Relaxed structures from a DFT study of a neutral C atom on Si's site in clean Si(001)-2×1, strained by −3.0% in its plane

They can include metastable forms, forms that only their symmetry keeps from distorting, and reference structures, such as a clean host or a free molecule. Many lattices were held, and may come from another functional. Learned potentials proposed many of the starting structures, and made any amorphous part.

A slab (1 C, 32 H and 223 Si atoms), relaxed in r2SCAN+rVV10 with the first 64 atoms held:
256
Lattice="14.9135 0 0 0 14.9135 0 0 0 32.5" pbc="T T F"
H 1.111 1.864 6
H 2.618 1.864 6
H 4.839 1.864 6
H 6.346 1.864 6
H 8.568 1.864 6
H 10.074 1.864 6
H 12.296 1.864 6
H 13.803 1.864 6
H 1.111 5.593 6
H 2.618 5.593 6
H 4.839 5.593 6
H 6.346 5.593 6
H 8.568 5.593 6
H 10.074 5.593 6
H 12.296 5.593 6
H 13.803 5.593 6
H 1.111 9.321 6
H 2.618 9.321 6
H 4.839 9.321 6
H 6.346 9.321 6
H 8.568 9.321 6
H 10.074 9.321 6
H 12.296 9.321 6
H 13.803 9.321 6
H 1.111 13.049 6
H 2.618 13.049 6
H 4.839 13.049 6
H 6.346 13.049 6
H 8.568 13.049 6
H 10.074 13.049 6
H 12.296 13.049 6
H 13.803 13.049 6
Si 0 1.864 6.993
Si 3.728 1.864 6.993
Si 7.457 1.864 6.993
Si 11.185 1.864 6.993
Si 0 5.593 6.993
Si 3.728 5.593 6.993
Si 7.457 5.593 6.993
Si 11.185 5.593 6.993
Si 0 9.321 6.993
Si 3.728 9.321 6.993
Si 7.457 9.321 6.993
Si 11.185 9.321 6.993
Si 0 13.049 6.993
Si 3.728 13.049 6.993
Si 7.457 13.049 6.993
Si 11.185 13.049 6.993
Si 0 0 8.38
Si 3.728 0 8.38
Si 7.457 0 8.38
Si 11.185 0 8.38
Si 0 3.728 8.38
Si 3.728 3.728 8.38
Si 7.457 3.728 8.38
Si 11.185 3.728 8.38
Si 0 7.457 8.38
Si 3.728 7.457 8.38
Si 7.457 7.457 8.38
Si 11.185 7.457 8.38
Si 0 11.185 8.38
Si 3.728 11.185 8.38
Si 7.457 11.185 8.38
Si 11.185 11.185 8.38
Si 1.865 0 9.756
Si 5.594 0 9.764
Si 9.319 0 9.756
Si 13.048 0 9.763
Si 1.864 3.727 9.754
Si 13.049 3.726 9.761
Si 5.609 3.76 9.79
Si 9.304 3.762 9.783
Si 1.864 7.457 9.752
Si 5.59 7.457 9.766
Si 9.324 7.457 9.759
Si 13.049 7.457 9.76
Si 1.864 11.186 9.754
Si 5.609 11.154 9.79
Si 9.304 11.153 9.783
Si 13.049 11.187 9.761
Si 1.865 1.865 11.133
Si 5.594 1.873 11.142
Si 9.319 1.874 11.127
Si 13.047 1.864 11.147
Si 1.866 5.593 11.128
Si 13.048 5.592 11.141
Si 1.866 9.321 11.128
Si 13.048 9.322 11.141
Si 1.866 13.049 11.133
Si 5.594 13.04 11.143
Si 9.32 13.04 11.127
Si 13.047 13.049 11.148
Si 5.643 5.638 11.208
Si 9.269 5.639 11.194
Si 5.644 9.276 11.207
Si 9.27 9.275 11.195
Si 0.007 1.864 12.519
Si 3.723 1.867 12.52
Si 7.465 1.91 12.515
Si 11.172 1.867 12.52
Si 0.008 5.592 12.514
Si 3.725 5.596 12.51
Si 11.173 5.595 12.508
Si 0.008 9.321 12.514
Si 3.725 9.318 12.51
Si 11.174 9.319 12.509
Si 0.008 13.049 12.519
Si 3.723 13.047 12.52
Si 7.466 13.003 12.515
Si 11.173 13.047 12.52
Si 7.465 5.853 12.71
Si 7.465 9.06 12.71
Si 0.008 -0.001 13.901
Si 3.709 0 13.899
Si 7.464 0 13.884
Si 11.162 0.001 13.9
Si 0.016 3.729 13.899
Si 3.724 3.734 13.899
Si 11.167 3.734 13.899
Si 7.473 3.813 13.898
Si 0.011 7.456 13.895
Si 3.803 7.457 13.889
C 7.463 7.457 13.88
Si 11.085 7.457 13.885
Si 7.473 11.1 13.898
Si 0.017 11.184 13.9
Si 3.725 11.18 13.898
Si 11.167 11.18 13.899
Si 5.86 7.457 15.04
Si 9.046 7.457 15.081
Si 5.59 0 15.248
Si 13.002 7.457 15.239
Si 1.858 0 15.309
Si 9.306 0 15.304
Si 13.04 0 15.254
Si 1.871 3.729 15.304
Si 5.602 3.728 15.258
Si 9.316 3.729 15.31
Si 13.048 3.73 15.251
Si 1.905 7.456 15.291
Si 1.872 11.183 15.304
Si 5.603 11.185 15.258
Si 9.316 11.184 15.31
Si 13.049 11.184 15.252
Si 5.646 5.65 16.541
Si 5.646 9.263 16.542
Si 5.594 1.861 16.626
Si 13.044 1.866 16.625
Si 13.04 5.6 16.616
Si 9.257 5.652 16.612
Si 9.257 9.262 16.612
Si 13.04 9.314 16.617
Si 13.044 13.048 16.625
Si 5.594 13.052 16.625
Si 1.863 1.866 16.699
Si 9.312 1.863 16.699
Si 1.868 5.599 16.689
Si 1.868 9.313 16.69
Si 1.863 13.047 16.699
Si 9.312 13.051 16.699
Si 3.767 1.861 18.043
Si 11.214 1.862 18.042
Si 14.873 1.869 18.044
Si 3.803 5.631 17.984
Si 7.413 5.59 18.034
Si 11.174 5.63 17.982
Si 14.873 5.6 18.034
Si 3.804 9.282 17.985
Si 7.414 9.324 18.034
Si 11.174 9.28 17.983
Si 14.873 9.316 18.034
Si 14.873 13.047 18.044
Si 3.767 13.052 18.042
Si 11.213 13.05 18.041
Si 7.415 1.865 18.052
Si 7.415 13.05 18.052
Si 3.81 0 19.435
Si 7.417 0 19.435
Si 11.26 -0.001 19.432
Si 14.874 0.001 19.423
Si 7.37 3.733 19.431
Si 14.831 3.738 19.422
Si 3.785 3.757 19.382
Si 11.19 3.757 19.381
Si 3.815 7.456 19.42
Si 7.415 7.457 19.417
Si 11.251 7.455 19.416
Si 14.876 7.458 19.423
Si 3.785 11.158 19.382
Si 7.37 11.181 19.431
Si 11.19 11.155 19.38
Si 14.831 11.178 19.422
Si 1.886 0.002 20.697
Si 1.858 3.747 20.666
Si 9.294 3.731 20.695
Si 1.891 7.459 20.691
Si 9.335 7.454 20.697
Si 1.858 11.171 20.667
Si 9.294 11.176 20.694
Si 9.341 14.91 20.706
Si 5.62 0.001 20.928
Si 13.076 0.001 20.914
Si 5.553 3.735 20.916
Si 12.995 3.746 20.885
Si 5.623 7.457 20.919
Si 13.071 7.457 20.905
Si 5.553 11.179 20.916
Si 12.995 11.168 20.885
Si 1.872 1.882 22.04
Si 1.871 13.036 22.042
Si 9.32 1.867 22.063
Si 1.868 5.594 22.056
Si 9.315 5.592 22.066
Si 1.867 9.325 22.055
Si 9.316 9.317 22.066
Si 9.32 13.04 22.062
Si 5.587 1.871 22.342
Si 13.036 1.88 22.315
Si 5.59 5.595 22.344
Si 13.04 5.594 22.328
Si 5.589 9.32 22.344
Si 13.04 9.321 22.328
Si 5.587 13.044 22.342
Si 13.037 13.035 22.315
Si 3.626 1.755 23.619
Si 11.092 1.756 23.619
Si 0.089 1.996 23.589
Si 7.548 1.99 23.623
Si 0.088 5.47 23.607
Si 7.548 5.477 23.629
Si 3.63 5.711 23.625
Si 11.089 5.716 23.622
Si 3.629 9.204 23.626
Si 11.089 9.205 23.621
Si 0.088 9.44 23.606
Si 7.547 9.44 23.629
Si 0.088 12.914 23.591
Si 7.549 12.928 23.621
Si 3.625 13.161 23.619
Si 11.093 13.165 23.618
Si 0.969 14.912 24.327
Si 8.446 0.002 24.359
Si 2.722 3.733 24.368
Si 10.192 3.735 24.37
Si 0.982 7.455 24.354
Si 8.448 7.459 24.374
Si 2.722 11.183 24.37
Si 10.192 11.187 24.37
Si 3.159 0.001 25.134
Si 10.648 0.003 25.144
Si 0.518 3.726 25.148
Si 0.517 11.184 25.148
Si 7.992 3.731 25.162
Si 3.178 7.457 25.154
Si 10.651 7.46 25.157
Si 7.992 11.187 25.161

A slab (1 C, 32 H and 223 Si atoms), relaxed in r2SCAN+rVV10 with the first 64 atoms held:
256
Lattice="14.9135 0 0 0 14.9135 0 0 0 32.5" pbc="T T F"
H 1.111 1.864 6
H 2.618 1.864 6
H 4.839 1.864 6
H 6.346 1.864 6
H 8.568 1.864 6
H 10.074 1.864 6
H 12.296 1.864 6
H 13.803 1.864 6
H 1.111 5.593 6
H 2.618 5.593 6
H 4.839 5.593 6
H 6.346 5.593 6
H 8.568 5.593 6
H 10.074 5.593 6
H 12.296 5.593 6
H 13.803 5.593 6
H 1.111 9.321 6
H 2.618 9.321 6
H 4.839 9.321 6
H 6.346 9.321 6
H 8.568 9.321 6
H 10.074 9.321 6
H 12.296 9.321 6
H 13.803 9.321 6
H 1.111 13.049 6
H 2.618 13.049 6
H 4.839 13.049 6
H 6.346 13.049 6
H 8.568 13.049 6
H 10.074 13.049 6
H 12.296 13.049 6
H 13.803 13.049 6
Si 0 1.864 6.993
Si 3.728 1.864 6.993
Si 7.457 1.864 6.993
Si 11.185 1.864 6.993
Si 0 5.593 6.993
Si 3.728 5.593 6.993
Si 7.457 5.593 6.993
Si 11.185 5.593 6.993
Si 0 9.321 6.993
Si 3.728 9.321 6.993
Si 7.457 9.321 6.993
Si 11.185 9.321 6.993
Si 0 13.049 6.993
Si 3.728 13.049 6.993
Si 7.457 13.049 6.993
Si 11.185 13.049 6.993
Si 0 0 8.38
Si 3.728 0 8.38
Si 7.457 0 8.38
Si 11.185 0 8.38
Si 0 3.728 8.38
Si 3.728 3.728 8.38
Si 7.457 3.728 8.38
Si 11.185 3.728 8.38
Si 0 7.457 8.38
Si 3.728 7.457 8.38
Si 7.457 7.457 8.38
Si 11.185 7.457 8.38
Si 0 11.185 8.38
Si 3.728 11.185 8.38
Si 7.457 11.185 8.38
Si 11.185 11.185 8.38
Si 1.864 0 9.756
Si 5.593 0 9.764
Si 9.319 0 9.756
Si 13.048 0 9.763
Si 1.864 3.727 9.754
Si 13.049 3.726 9.761
Si 5.61 3.76 9.79
Si 9.304 3.761 9.783
Si 1.864 7.457 9.752
Si 5.59 7.457 9.766
Si 9.323 7.457 9.759
Si 13.049 7.457 9.76
Si 1.864 11.186 9.754
Si 5.61 11.154 9.79
Si 9.304 11.153 9.783
Si 13.05 11.187 9.761
Si 1.865 1.865 11.133
Si 5.594 1.873 11.143
Si 9.319 1.873 11.127
Si 13.047 1.864 11.148
Si 1.866 5.593 11.128
Si 13.049 5.592 11.141
Si 1.866 9.321 11.128
Si 13.049 9.322 11.141
Si 1.866 13.049 11.133
Si 5.594 13.04 11.142
Si 9.32 13.04 11.127
Si 13.047 13.049 11.147
Si 5.644 5.638 11.208
Si 9.269 5.639 11.195
Si 5.644 9.276 11.208
Si 9.27 9.275 11.195
Si 0.008 1.863 12.52
Si 3.722 1.867 12.52
Si 7.465 1.91 12.515
Si 11.172 1.867 12.52
Si 0.008 5.592 12.515
Si 3.725 5.596 12.511
Si 11.174 5.594 12.509
Si 0.009 9.321 12.515
Si 3.725 9.318 12.51
Si 11.174 9.319 12.509
Si 0.008 13.049 12.519
Si 3.723 13.047 12.52
Si 7.465 13.003 12.515
Si 11.173 13.046 12.52
Si 7.465 5.853 12.711
Si 7.466 9.06 12.71
Si 0.015 -0.001 13.902
Si 3.717 0 13.899
Si 7.472 -0.001 13.885
Si 11.169 0 13.899
Si 0.008 3.729 13.899
Si 3.716 3.734 13.9
Si 11.158 3.734 13.9
Si 7.465 3.812 13.898
Si 0.02 7.456 13.896
Si 3.81 7.457 13.888
C 7.469 7.456 13.881
Si 11.093 7.457 13.885
Si 7.465 11.1 13.898
Si 0.009 11.184 13.899
Si 3.717 11.18 13.9
Si 11.159 11.18 13.9
Si 5.868 7.457 15.043
Si 9.055 7.456 15.08
Si 5.599 0 15.249
Si 13.011 7.457 15.24
Si 1.868 0 15.309
Si 9.317 -0.001 15.304
Si 13.048 0 15.255
Si 1.861 3.729 15.305
Si 5.594 3.728 15.258
Si 9.306 3.728 15.311
Si 13.04 3.729 15.252
Si 1.916 7.457 15.292
Si 1.862 11.184 15.305
Si 5.595 11.185 15.258
Si 9.306 11.184 15.31
Si 13.04 11.183 15.251
Si 5.647 5.649 16.543
Si 5.649 9.264 16.544
Si 5.595 1.861 16.627
Si 13.044 1.865 16.626
Si 13.041 5.599 16.617
Si 9.258 5.651 16.612
Si 9.259 9.261 16.612
Si 13.042 9.314 16.618
Si 13.044 13.047 16.626
Si 5.595 13.052 16.626
Si 1.863 1.865 16.7
Si 9.312 1.862 16.7
Si 1.868 5.599 16.689
Si 1.869 9.314 16.69
Si 1.864 13.047 16.7
Si 9.312 13.05 16.7
Si 3.767 1.866 18.044
Si 11.214 1.865 18.042
Si 14.874 1.864 18.045
Si 3.804 5.626 17.983
Si 7.416 5.594 18.035
Si 11.176 5.626 17.983
Si 14.874 5.603 18.035
Si 3.805 9.286 17.984
Si 7.417 9.319 18.036
Si 11.176 9.284 17.983
Si 14.875 9.312 18.035
Si 3.768 13.047 18.043
Si 11.214 13.045 18.042
Si 14.873 13.05 18.044
Si 7.416 1.861 18.053
Si 7.416 13.053 18.052
Si 3.765 0 19.427
Si 7.374 -0.001 19.442
Si 14.831 0 19.432
Si 7.419 3.733 19.424
Si 14.879 3.737 19.415
Si 3.833 3.757 19.391
Si 11.239 3.756 19.39
Si 3.771 7.456 19.411
Si 7.373 7.456 19.427
Si 11.207 7.455 19.41
Si 14.832 7.457 19.432
Si 3.833 11.157 19.391
Si 7.42 11.181 19.424
Si 11.238 11.154 19.39
Si 14.878 11.178 19.416
Si 11.214 14.912 19.424
Si 1.843 0.003 20.698
Si 1.905 3.749 20.669
Si 9.342 3.731 20.697
Si 1.849 7.459 20.689
Si 9.294 7.454 20.701
Si 1.904 11.171 20.669
Si 9.342 11.179 20.698
Si 9.298 14.911 20.707
Si 5.557 -0.001 20.928
Si 5.622 3.734 20.916
Si 13.063 3.745 20.887
Si 5.56 7.455 20.918
Si 13.008 7.456 20.907
Si 5.622 11.178 20.916
Si 13.062 11.167 20.887
Si 13.012 14.912 20.914
Si 1.875 1.882 22.041
Si 1.877 13.038 22.043
Si 9.322 1.867 22.064
Si 1.873 5.596 22.058
Si 9.322 5.59 22.069
Si 1.87 9.323 22.055
Si 9.319 9.318 22.067
Si 9.323 13.043 22.067
Si 5.589 1.869 22.341
Si 13.037 1.877 22.316
Si 5.592 5.593 22.344
Si 13.044 5.592 22.33
Si 5.591 9.318 22.343
Si 13.042 9.319 22.331
Si 5.589 13.043 22.341
Si 13.036 13.034 22.316
Si 0.09 1.761 23.587
Si 7.55 1.75 23.621
Si 3.629 1.985 23.62
Si 11.094 1.984 23.622
Si 3.635 5.472 23.63
Si 11.095 5.473 23.628
Si 0.093 5.71 23.608
Si 7.55 5.708 23.63
Si 0.091 9.2 23.607
Si 7.549 9.2 23.628
Si 3.632 9.435 23.624
Si 11.091 9.436 23.625
Si 3.631 12.923 23.623
Si 11.095 12.924 23.626
Si 0.09 13.149 23.587
Si 7.549 13.16 23.623
Si 2.728 14.911 24.349
Si 0.991 3.73 24.36
Si 8.452 3.728 24.375
Si 2.732 7.453 24.37
Si 10.197 7.454 24.375
Si 0.99 11.179 24.359
Si 8.45 11.18 24.374
Si 10.2 14.911 24.364
Si 7.997 -0.001 25.148
Si 0.528 7.455 25.143
Si 0.521 14.912 25.104
Si 3.187 3.725 25.162
Si 10.654 3.727 25.161
Si 7.995 7.455 25.161
Si 3.187 11.181 25.16
Si 10.652 11.18 25.163
